Relaxed structures: Mo0.25W0.75Se2 on WSi2N4

In the stack, the two sheets are strained by up to about 3% to share a cell.

The stack (Mo3N64Se24Si32W25), relaxed in r2SCAN+rVV10:
148
Lattice="11.5168 0 0 -5.7584 9.9738 0 0 0 27.705" pbc="T T F"
N 1.44 0.831 6.995
N 4.319 0.831 6.995
N 7.198 0.831 6.995
N 10.077 0.831 6.995
N 0 3.325 6.995
N 2.879 3.325 6.995
N 5.758 3.325 6.995
N 8.638 3.325 6.995
N -1.44 5.818 6.995
N 1.44 5.818 6.995
N 4.319 5.818 6.995
N 7.198 5.818 6.995
N -2.879 8.312 6.995
N 0 8.312 6.995
N 2.879 8.312 6.995
N 5.758 8.312 6.995
Si 0 1.662 7.492
Si 2.879 1.662 7.492
Si 5.758 1.662 7.492
Si 8.638 1.662 7.492
Si -1.44 4.156 7.492
Si 1.44 4.156 7.492
Si 4.319 4.156 7.492
Si 7.198 4.156 7.492
Si -2.879 6.649 7.492
Si 0 6.649 7.492
Si 2.879 6.649 7.492
Si 5.758 6.649 7.492
Si -4.319 9.143 7.492
Si -1.44 9.143 7.492
Si 1.44 9.143 7.492
Si 4.319 9.143 7.492
N 0 1.662 9.225
N 2.879 1.662 9.225
N 5.758 1.662 9.225
N 8.638 1.662 9.225
N -1.44 4.156 9.225
N 1.44 4.156 9.225
N 4.319 4.156 9.225
N 7.198 4.156 9.225
N -2.879 6.649 9.225
N 0 6.649 9.225
N 2.879 6.649 9.225
N 5.758 6.649 9.225
N -4.319 9.143 9.225
N -1.44 9.143 9.225
N 1.44 9.143 9.225
N 4.319 9.143 9.225
W 0 0 10.485
W 2.879 0 10.485
W 5.758 0 10.485
W 8.637 0 10.485
W -1.44 2.493 10.485
W 1.44 2.494 10.485
W 4.319 2.493 10.485
W 7.198 2.494 10.485
W -2.879 4.987 10.485
W 0 4.987 10.485
W 2.879 4.987 10.485
W 5.758 4.987 10.485
W -4.319 7.48 10.485
W -1.44 7.48 10.485
W 1.44 7.48 10.485
W 4.319 7.48 10.485
N 0 1.663 11.745
N 2.879 1.662 11.745
N 5.759 1.663 11.745
N 8.637 1.662 11.745
N -1.44 4.155 11.746
N 1.439 4.156 11.745
N 4.319 4.155 11.746
N 7.198 4.156 11.745
N -2.879 6.65 11.745
N 0 6.649 11.745
N 2.88 6.65 11.745
N 5.758 6.649 11.745
N -4.319 9.142 11.746
N -1.44 9.143 11.745
N 1.44 9.142 11.746
N 4.319 9.143 11.745
Si 0.001 1.663 13.477
Si 2.879 1.662 13.476
Si 5.759 1.663 13.477
Si 8.637 1.662 13.476
Si -1.44 4.155 13.478
Si 1.439 4.156 13.477
Si 4.319 4.155 13.478
Si 7.198 4.156 13.477
Si -2.878 6.65 13.477
Si -0.001 6.649 13.476
Si 2.88 6.65 13.477
Si 5.758 6.649 13.476
Si -4.319 9.142 13.478
Si -1.44 9.143 13.477
Si 1.439 9.141 13.478
Si 4.319 9.143 13.477
N 1.44 0.83 13.973
N 4.319 0.833 13.97
N 7.198 0.83 13.972
N 10.078 0.833 13.97
N 0.001 3.325 13.976
N 2.878 3.324 13.974
N 5.759 3.325 13.976
N 8.636 3.324 13.974
N -1.439 5.816 13.973
N 1.44 5.82 13.97
N 4.319 5.816 13.973
N 7.198 5.82 13.97
N -2.878 8.312 13.976
N -0.002 8.311 13.974
N 2.88 8.312 13.976
N 5.757 8.311 13.974
Se 4.148 0.166 17.385
Se 9.905 0.166 17.382
Se 1.269 1.836 17.38
Se 7.027 1.834 17.38
Se -1.607 3.495 17.383
Se 4.15 3.495 17.38
Se 1.269 5.152 17.382
Se 7.028 5.154 17.382
Se -1.612 6.822 17.38
Se 4.148 6.822 17.384
Se -4.486 8.481 17.38
Se 1.273 8.483 17.38
Mo 0.31 0.17 19.039
W 6.076 0.17 19.039
W 3.186 1.838 19.039
W 8.944 1.826 19.039
W 0.317 3.494 19.041
Mo 6.068 3.495 19.042
W -2.573 5.163 19.039
W 3.185 5.151 19.04
Mo 0.31 6.819 19.039
W 6.076 6.819 19.039
W -2.573 8.475 19.042
W 3.185 8.487 19.042
Se 4.149 0.17 20.695
Se 9.906 0.17 20.699
Se 1.271 1.833 20.699
Se 7.029 1.831 20.699
Se -1.61 3.494 20.695
Se 4.147 3.494 20.699
Se 1.27 5.156 20.699
Se 7.029 5.158 20.699
Se -1.61 6.819 20.699
Se 4.149 6.819 20.695
Se -4.489 8.48 20.699
Se 1.27 8.482 20.699
